Relaxed structures: Pm-3n W(100) on Fm-3m MgS(100)

5 cells of W(100) on 9 of MgS(100), with [02-1] along [011]; the film is strained by −2.4% and −2.4% in the plane and +1.6% along its normal. The learned potential PET-MAD placed the film on the substrate, for up to three pairs of terminations. DFT then relaxed up to 6 Å on each side of the interface, with the rest of the substrate held and the rest of the film rigid, and the same atoms of each slab alone.

The interface (Mg63S63W100), relaxed in r2SCAN+rVV10:
226
Lattice="10.9889 0 0 0 10.9889 0 0 0 43.2" pbc="T T F"
S 1.83 1.828 6.911
S 5.493 1.828 6.911
S 9.156 1.828 6.911
S 1.83 5.491 6.911
S 5.493 5.491 6.911
S 9.156 5.491 6.911
S 1.83 9.153 6.911
S 5.493 9.153 6.911
S 9.156 9.153 6.911
Mg 3.66 -0.001 7.094
Mg 7.323 -0.001 7.094
Mg 10.986 -0.001 7.094
Mg 3.66 3.662 7.094
Mg 7.323 3.662 7.094
Mg 10.986 3.662 7.094
Mg 3.66 7.325 7.094
Mg 7.323 7.325 7.094
Mg 10.986 7.325 7.094
Mg 1.831 1.831 9.522
Mg 5.494 1.831 9.522
Mg 9.157 1.831 9.522
Mg 1.831 5.494 9.522
Mg 5.494 5.494 9.522
Mg 9.157 5.494 9.522
Mg 1.831 9.156 9.522
Mg 5.494 9.156 9.522
Mg 9.157 9.156 9.522
S -0.001 3.66 9.602
S 3.662 3.66 9.602
S 7.325 3.66 9.602
S -0.001 7.323 9.602
S 3.662 7.323 9.602
S 7.325 7.323 9.602
S -0.001 10.986 9.602
S 3.662 10.986 9.602
S 7.325 10.986 9.602
Mg 0 0 12.166
Mg 3.663 0 12.166
Mg 7.326 0 12.166
S 1.831 1.831 12.166
S 5.494 1.831 12.166
S 9.157 1.831 12.166
Mg 0 3.663 12.166
Mg 3.663 3.663 12.166
Mg 7.326 3.663 12.166
S 1.831 5.494 12.166
S 5.494 5.494 12.166
S 9.157 5.494 12.166
Mg 0 7.326 12.166
Mg 3.663 7.326 12.166
Mg 7.326 7.326 12.166
S 1.831 9.157 12.166
S 5.494 9.157 12.166
S 9.157 9.157 12.166
S 0 0 14.756
S 3.663 0 14.756
S 7.326 0 14.756
Mg 1.831 1.831 14.756
Mg 5.494 1.831 14.756
Mg 9.157 1.831 14.756
S 0 3.663 14.756
S 3.663 3.663 14.756
S 7.326 3.663 14.756
Mg 1.831 5.494 14.756
Mg 5.494 5.494 14.756
Mg 9.157 5.494 14.756
S 0 7.326 14.756
S 3.663 7.326 14.756
S 7.326 7.326 14.756
Mg 1.831 9.157 14.756
Mg 5.494 9.157 14.756
Mg 9.157 9.157 14.756
Mg 0 0 17.346
Mg 3.663 0 17.346
Mg 7.326 0 17.346
S 1.831 1.831 17.346
S 5.494 1.831 17.346
S 9.157 1.831 17.346
Mg 0 3.663 17.346
Mg 3.663 3.663 17.346
Mg 7.326 3.663 17.346
S 1.831 5.494 17.346
S 5.494 5.494 17.346
S 9.157 5.494 17.346
Mg 0 7.326 17.346
Mg 3.663 7.326 17.346
Mg 7.326 7.326 17.346
S 1.831 9.157 17.346
S 5.494 9.157 17.346
S 9.157 9.157 17.346
S 7.326 0 19.939
Mg 9.184 1.821 19.889
Mg 5.537 1.852 19.931
S 3.743 3.647 19.939
S 10.981 3.637 19.924
Mg 1.832 5.495 19.851
S 10.911 7.343 19.939
S 3.672 7.352 19.924
Mg 9.116 9.136 19.93
Mg 5.471 9.166 19.889
S 3.631 0.063 20.024
Mg 1.822 1.827 19.972
S 7.345 3.646 19.958
Mg 5.579 5.516 19.953
Mg 9.074 5.475 19.953
S 7.309 7.343 19.953
Mg 1.841 9.162 19.973
S 0.033 10.926 20.023
S 1.832 5.495 22.233
S 9.385 1.622 22.397
Mg 3.818 3.92 22.415
Mg 10.836 7.073 22.415
S 5.267 9.367 22.396
Mg 7.327 -0.001 22.481
Mg 0.091 3.693 22.538
Mg 3.573 7.295 22.539
S 9.042 5.329 22.723
S 5.617 5.659 22.721
Mg 3.716 0.316 22.843
S 5.694 1.952 22.784
S 2.025 2.052 22.816
S 1.642 8.941 22.813
S 8.956 9.031 22.781
Mg 10.931 10.667 22.851
Mg 7.749 3.254 23.047
Mg 6.895 7.739 23.068
W 7.331 5.493 24.727
W 9.505 1.22 24.891
W 5.155 9.771 24.89
W 2.874 3.298 25.005
W 0.799 7.691 25.004
W 1.254 1.103 25.122
W 5.604 3.263 25.141
W 4.575 5.521 25.071
W 10.087 5.467 25.072
W 9.058 7.725 25.141
W 2.417 9.885 25.122
W 6.698 1.054 25.18
W 7.963 9.934 25.179
W 0.166 3.313 25.398
W 3.507 7.676 25.398
W 4.018 1.059 26.123
W 8.361 3.318 26.09
W 1.836 5.494 26.126
W 6.3 7.671 26.091
W 10.643 9.929 26.122
W 6.236 4.95 27.494
W 8.426 6.039 27.493
W 1.836 0 27.572
W 8.43 0.563 27.553
W 10.608 1.644 27.61
W 6.217 2.193 27.566
W 1.858 2.746 27.603
W 4.031 3.846 27.556
W 10.599 4.407 27.634
W 4.063 6.582 27.634
W 10.631 7.143 27.556
W 1.815 8.243 27.602
W 8.444 8.795 27.566
W 4.054 9.345 27.61
W 6.231 10.425 27.553
W 4.034 1.095 28.765
W 8.41 3.292 28.769
W 1.837 5.495 28.784
W 6.252 7.697 28.769
W 10.627 9.894 28.765
W 1.288 1.099 30.107
W 6.781 1.099 30.107
W 9.529 1.099 30.108
W 0.188 3.297 30.107
W 2.935 3.297 30.108
W 5.683 3.296 30.107
W 4.583 5.495 30.107
W 7.331 5.495 30.108
W 10.079 5.494 30.107
W 0.738 7.692 30.108
W 3.486 7.692 30.107
W 8.979 7.692 30.107
W 2.385 9.89 30.107
W 5.133 9.89 30.108
W 7.881 9.89 30.107
W 4.036 1.098 31.364
W 8.431 3.296 31.364
W 1.838 5.494 31.364
W 6.234 7.692 31.364
W 10.629 9.889 31.364
W 1.839 0 32.642
W 6.235 2.197 32.642
W 10.63 4.395 32.642
W 4.037 6.593 32.642
W 8.433 8.791 32.642
W 8.438 0.552 32.669
W 10.623 1.644 32.669
W 1.844 2.75 32.669
W 4.029 3.841 32.669
W 6.24 4.947 32.669
W 8.425 6.039 32.669
W 10.635 7.145 32.669
W 1.831 8.237 32.669
W 4.042 9.343 32.669
W 6.227 10.435 32.669
W 4.037 1.098 33.93
W 8.433 3.296 33.93
W 1.839 5.493 33.93
W 6.235 7.691 33.93
W 10.631 9.889 33.93
W 1.291 1.105 35.125
W 6.787 1.089 35.129
W 0.194 3.287 35.129
W 5.686 3.303 35.125
W 4.59 5.485 35.129
W 10.082 5.501 35.125
W 3.489 7.699 35.125
W 8.985 7.683 35.129
W 2.392 9.88 35.129
W 7.884 9.896 35.125
W 9.534 1.098 35.363
W 2.941 3.296 35.363
W 7.336 5.494 35.363
W 0.743 7.692 35.363
W 5.138 9.889 35.363
W 4.031 1.095 36.346
W 8.427 3.293 36.346
W 1.833 5.491 36.346
W 6.229 7.689 36.346
W 10.624 9.886 36.346

The strained slab of Pm-3n W(100) alone (W100), relaxed in r2SCAN+rVV10:
100
Lattice="10.9889 0 0 0 10.9889 0 0 0 25.6" pbc="T T F"
W 9.534 1.098 7.162
W 2.941 3.296 7.162
W 7.336 5.494 7.162
W 0.743 7.692 7.162
W 5.139 9.889 7.162
W 1.288 1.103 7.298
W 6.791 1.089 7.295
W 0.198 3.287 7.295
W 5.684 3.3 7.298
W 4.593 5.485 7.295
W 10.079 5.498 7.298
W 3.486 7.696 7.298
W 8.989 7.683 7.295
W 2.395 9.88 7.295
W 7.881 9.894 7.298
W 4.038 1.097 8.207
W 8.434 3.294 8.207
W 1.84 5.492 8.207
W 6.236 7.69 8.207
W 10.631 9.888 8.207
W 8.443 0.553 9.684
W 10.623 1.642 9.684
W 6.236 2.196 9.698
W 1.85 2.75 9.684
W 4.029 3.84 9.684
W 10.632 4.394 9.698
W 6.245 4.948 9.684
W 8.425 6.037 9.684
W 4.038 6.591 9.698
W 10.641 7.146 9.684
W 1.831 8.235 9.684
W 8.434 8.789 9.698
W 4.048 9.344 9.684
W 6.227 10.433 9.684
W 1.84 10.987 9.698
W 4.038 1.097 10.894
W 8.434 3.295 10.894
W 1.841 5.493 10.894
W 6.236 7.691 10.894
W 10.632 9.888 10.894
W 1.292 1.097 12.216
W 6.785 1.097 12.216
W 9.533 1.097 12.216
W 0.192 3.295 12.216
W 2.94 3.295 12.216
W 5.688 3.295 12.216
W 4.587 5.493 12.216
W 7.335 5.493 12.216
W 10.083 5.492 12.216
W 0.742 7.69 12.216
W 3.49 7.69 12.216
W 8.983 7.691 12.216
W 2.39 9.888 12.216
W 5.137 9.888 12.216
W 7.885 9.888 12.216
W 4.04 1.097 13.473
W 8.435 3.294 13.473
W 1.842 5.492 13.473
W 6.238 7.69 13.473
W 10.633 9.888 13.473
W 8.442 0.55 14.778
W 10.627 1.642 14.778
W 6.239 2.196 14.75
W 1.849 2.748 14.778
W 4.033 3.84 14.778
W 10.635 4.394 14.75
W 6.244 4.946 14.778
W 8.429 6.038 14.778
W 4.041 6.591 14.75
W 10.64 7.143 14.778
W 1.836 8.235 14.778
W 8.437 8.789 14.75
W 4.046 9.341 14.778
W 6.231 10.433 14.778
W 1.843 10.987 14.75
W 4.042 1.096 16.038
W 8.437 3.294 16.038
W 1.844 5.491 16.038
W 6.239 7.689 16.038
W 10.635 9.887 16.038
W 1.295 1.104 17.234
W 6.792 1.088 17.238
W 0.198 3.285 17.238
W 5.691 3.301 17.234
W 4.594 5.483 17.238
W 10.086 5.499 17.234
W 3.493 7.697 17.234
W 8.989 7.681 17.238
W 2.396 9.879 17.238
W 7.888 9.895 17.234
W 9.538 1.096 17.472
W 2.945 3.294 17.472
W 7.34 5.492 17.472
W 0.747 7.69 17.472
W 5.143 9.887 17.472
W 4.035 1.094 18.455
W 8.431 3.291 18.455
W 1.838 5.489 18.455
W 6.233 7.687 18.455
W 10.629 9.885 18.455

The interface (Mg63S63W100), relaxed in r2SCAN+rVV10:
226
Lattice="10.9889 0 0 0 10.9889 0 0 0 43.2" pbc="T T F"
S 1.83 1.828 7.097
S 5.493 1.828 7.097
S 9.156 1.828 7.097
S 1.83 5.491 7.097
S 5.493 5.491 7.097
S 9.156 5.491 7.097
S 1.83 9.153 7.097
S 5.493 9.153 7.097
S 9.156 9.153 7.097
Mg 3.66 -0.001 7.281
Mg 7.323 -0.001 7.281
Mg 10.986 -0.001 7.281
Mg 3.66 3.662 7.281
Mg 7.323 3.662 7.281
Mg 10.986 3.662 7.281
Mg 3.66 7.325 7.281
Mg 7.323 7.325 7.281
Mg 10.986 7.325 7.281
Mg 1.831 1.831 9.709
Mg 5.494 1.831 9.709
Mg 9.157 1.831 9.709
Mg 1.831 5.494 9.709
Mg 5.494 5.494 9.709
Mg 9.157 5.494 9.709
Mg 1.831 9.156 9.709
Mg 5.494 9.156 9.709
Mg 9.157 9.156 9.709
S -0.001 3.66 9.789
S 3.662 3.66 9.789
S 7.325 3.66 9.789
S -0.001 7.323 9.789
S 3.662 7.323 9.789
S 7.325 7.323 9.789
S -0.001 10.986 9.789
S 3.662 10.986 9.789
S 7.325 10.986 9.789
Mg 0 0 12.352
Mg 3.663 0 12.352
Mg 7.326 0 12.352
S 1.831 1.831 12.352
S 5.494 1.831 12.352
S 9.157 1.831 12.352
Mg 0 3.663 12.352
Mg 3.663 3.663 12.352
Mg 7.326 3.663 12.352
S 1.831 5.494 12.352
S 5.494 5.494 12.352
S 9.157 5.494 12.352
Mg 0 7.326 12.352
Mg 3.663 7.326 12.352
Mg 7.326 7.326 12.352
S 1.831 9.157 12.352
S 5.494 9.157 12.352
S 9.157 9.157 12.352
S 0 0 14.943
S 3.663 0 14.943
S 7.326 0 14.943
Mg 1.831 1.831 14.943
Mg 5.494 1.831 14.943
Mg 9.157 1.831 14.943
S 0 3.663 14.943
S 3.663 3.663 14.943
S 7.326 3.663 14.943
Mg 1.831 5.494 14.943
Mg 5.494 5.494 14.943
Mg 9.157 5.494 14.943
S 0 7.326 14.943
S 3.663 7.326 14.943
S 7.326 7.326 14.943
Mg 1.831 9.157 14.943
Mg 5.494 9.157 14.943
Mg 9.157 9.157 14.943
Mg 0 0 17.533
Mg 3.663 0 17.533
Mg 7.326 0 17.533
S 1.831 1.831 17.533
S 5.494 1.831 17.533
S 9.157 1.831 17.533
Mg 0 3.663 17.533
Mg 3.663 3.663 17.533
Mg 7.326 3.663 17.533
S 1.831 5.494 17.533
S 5.494 5.494 17.533
S 9.157 5.494 17.533
Mg 0 7.326 17.533
Mg 3.663 7.326 17.533
Mg 7.326 7.326 17.533
S 1.831 9.157 17.533
S 5.494 9.157 17.533
S 9.157 9.157 17.533
Mg 9.157 5.496 20.032
S 3.663 0 20.127
S 7.317 0.05 20.143
Mg 1.817 1.773 20.138
Mg 5.446 1.856 20.123
S 3.599 3.671 20.067
Mg 5.541 5.398 20.124
Mg 1.784 5.591 20.124
S 3.726 7.32 20.066
Mg 1.877 9.136 20.122
Mg 5.505 9.218 20.138
S 0.005 10.94 20.141
Mg 9.246 1.861 20.151
S 7.373 3.62 20.158
S 0.057 3.696 20.178
S 7.266 7.297 20.18
S 10.94 7.371 20.157
Mg 9.067 9.13 20.151
Mg 3.369 3.766 22.509
Mg 3.953 7.221 22.504
S 9.157 5.498 22.562
Mg 7.383 0.339 22.667
S 9.386 1.826 22.748
S 5.409 1.922 22.71
S 5.458 5.278 22.735
S 1.866 5.714 22.731
S 1.915 9.072 22.708
S 8.928 9.169 22.745
Mg 10.93 10.658 22.666
S 1.841 1.778 22.845
Mg 0.121 3.823 22.948
S 5.476 9.212 22.866
Mg 7.459 3.562 22.977
Mg 7.202 7.17 22.95
Mg 10.858 7.433 22.975
Mg 3.66 0.006 23.335
W 0.234 1.49 24.81
W 4.954 3.339 24.776
W 2.377 7.662 24.775
W 7.108 9.504 24.807
W 9.159 5.502 24.931
W 2.624 2.241 25.823
W 4.711 8.765 25.815
W 9.163 0.008 25.918
W 6.98 4.381 25.979
W 0.354 6.621 25.978
W 0.334 3.888 26.095
W 2.572 4.963 26.081
W 4.765 6.041 26.071
W 7.002 7.114 26.093
W 4.767 0.55 26.166
W 6.981 1.607 26.161
W 9.142 2.786 26.156
W 9.182 8.218 26.157
W 0.355 9.396 26.158
W 2.567 10.457 26.167
W 0.382 1.112 27.278
W 4.764 3.284 27.308
W 2.573 7.722 27.306
W 6.951 9.89 27.274
W 9.161 5.502 27.436
W 2.033 3.304 28.524
W 5.303 7.701 28.52
W 3.111 1.11 28.563
W 5.864 1.104 28.641
W 8.609 1.099 28.571
W 7.501 3.311 28.603
W 10.27 3.293 28.62
W 0.925 5.511 28.59
W 3.668 5.503 28.594
W 6.41 5.494 28.587
W 8.054 7.712 28.62
W 10.823 7.694 28.602
W 1.471 9.901 28.641
W 4.224 9.895 28.562
W 9.714 9.906 28.571
W 0.37 1.111 29.872
W 4.75 3.309 29.875
W 9.162 5.502 29.918
W 2.586 7.697 29.874
W 6.964 9.894 29.871
W 9.162 0.008 31.141
W 4.766 0.557 31.14
W 6.963 1.656 31.142
W 2.569 2.206 31.141
W 9.162 2.755 31.14
W 0.369 3.854 31.142
W 6.965 4.404 31.141
W 2.568 4.953 31.14
W 4.765 6.052 31.142
W 0.371 6.602 31.141
W 6.964 7.15 31.14
W 9.16 8.25 31.142
W 4.767 8.799 31.141
W 0.371 9.348 31.14
W 2.567 10.447 31.142
W 0.372 1.107 32.445
W 4.768 3.305 32.445
W 9.163 5.503 32.445
W 2.57 7.7 32.445
W 6.965 9.898 32.445
W 5.867 1.107 33.645
W 10.263 3.305 33.645
W 3.67 5.502 33.645
W 8.065 7.7 33.645
W 1.472 9.898 33.645
W 3.117 1.113 33.667
W 8.617 1.099 33.668
W 2.024 3.297 33.668
W 7.512 3.31 33.667
W 0.919 5.508 33.667
W 6.419 5.495 33.668
W 5.315 7.706 33.667
W 10.815 7.693 33.668
W 4.221 9.89 33.668
W 9.71 9.904 33.667
W 0.374 1.107 35.119
W 4.77 3.305 35.119
W 9.166 5.503 35.119
W 2.572 7.701 35.119
W 6.968 9.899 35.119
W 4.768 0.557 36.038
W 6.967 1.66 36.034
W 9.163 2.755 36.038
W 0.374 3.857 36.034
W 2.57 4.953 36.038
W 4.77 6.055 36.034
W 6.966 7.151 36.038
W 9.165 8.253 36.034
W 0.372 9.348 36.038
W 2.572 10.451 36.034
W 9.166 0.011 36.208
W 2.572 2.209 36.208
W 6.968 4.407 36.208
W 0.374 6.605 36.208
W 4.77 8.803 36.208

The strained slab of Pm-3n W(100) alone (W100), relaxed in r2SCAN+rVV10:
100
Lattice="10.9889 0 0 0 10.9889 0 0 0 25.6" pbc="T T F"
W 0.365 1.111 7.155
W 4.761 3.31 7.152
W 9.157 5.505 7.152
W 2.561 7.705 7.152
W 6.957 9.901 7.152
W 9.155 0.011 8.187
W 2.564 2.211 8.187
W 6.959 4.407 8.185
W 0.365 6.605 8.185
W 4.76 8.803 8.185
W 4.771 0.567 8.333
W 6.948 1.654 8.333
W 9.169 2.763 8.332
W 0.355 3.849 8.331
W 2.573 4.964 8.333
W 4.75 6.051 8.332
W 6.97 7.16 8.333
W 9.146 8.247 8.333
W 0.375 9.362 8.332
W 2.55 10.448 8.331
W 0.365 1.111 9.571
W 4.761 3.309 9.568
W 9.157 5.506 9.568
W 2.563 7.705 9.568
W 6.958 9.901 9.568
W 3.111 1.114 10.801
W 8.608 1.108 10.801
W 2.015 3.306 10.801
W 7.507 3.312 10.801
W 0.913 5.51 10.801
W 6.411 5.503 10.801
W 5.309 7.707 10.801
W 10.806 7.701 10.801
W 4.213 9.899 10.801
W 9.704 9.905 10.801
W 5.86 1.111 10.866
W 10.255 3.309 10.866
W 3.662 5.507 10.866
W 8.058 7.704 10.866
W 1.464 9.902 10.866
W 0.366 1.111 12.143
W 4.761 3.309 12.141
W 9.157 5.506 12.141
W 2.563 7.705 12.141
W 6.959 9.902 12.141
W 9.157 0.012 13.383
W 4.761 0.561 13.383
W 6.957 1.66 13.384
W 2.564 2.21 13.383
W 9.156 2.759 13.383
W 0.364 3.858 13.384
W 6.959 4.408 13.383
W 2.563 4.957 13.383
W 4.76 6.056 13.384
W 0.366 6.606 13.383
W 6.959 7.154 13.383
W 9.155 8.254 13.384
W 4.762 8.803 13.383
W 0.365 9.352 13.383
W 2.562 10.451 13.384
W 0.367 1.111 14.687
W 4.762 3.309 14.687
W 9.158 5.507 14.687
W 2.565 7.704 14.687
W 6.96 9.902 14.687
W 3.111 1.117 15.909
W 5.862 1.111 15.887
W 8.612 1.103 15.91
W 2.018 3.301 15.91
W 7.507 3.314 15.909
W 10.258 3.309 15.887
W 0.914 5.512 15.909
W 3.664 5.506 15.887
W 6.414 5.499 15.91
W 5.309 7.71 15.909
W 8.06 7.704 15.887
W 10.809 7.697 15.91
W 1.466 9.902 15.887
W 4.216 9.895 15.91
W 9.705 9.908 15.909
W 0.369 1.111 17.361
W 4.765 3.309 17.361
W 9.16 5.507 17.361
W 2.567 7.705 17.361
W 6.963 9.902 17.361
W 4.763 0.561 18.281
W 6.962 1.664 18.276
W 9.158 2.759 18.281
W 0.369 3.861 18.276
W 2.565 4.957 18.281
W 4.764 6.059 18.276
W 6.96 7.154 18.281
W 9.16 8.257 18.276
W 0.367 9.352 18.281
W 2.567 10.455 18.276
W 9.16 0.015 18.451
W 2.567 2.213 18.451
W 6.963 4.411 18.451
W 0.369 6.609 18.451
W 4.765 8.807 18.451
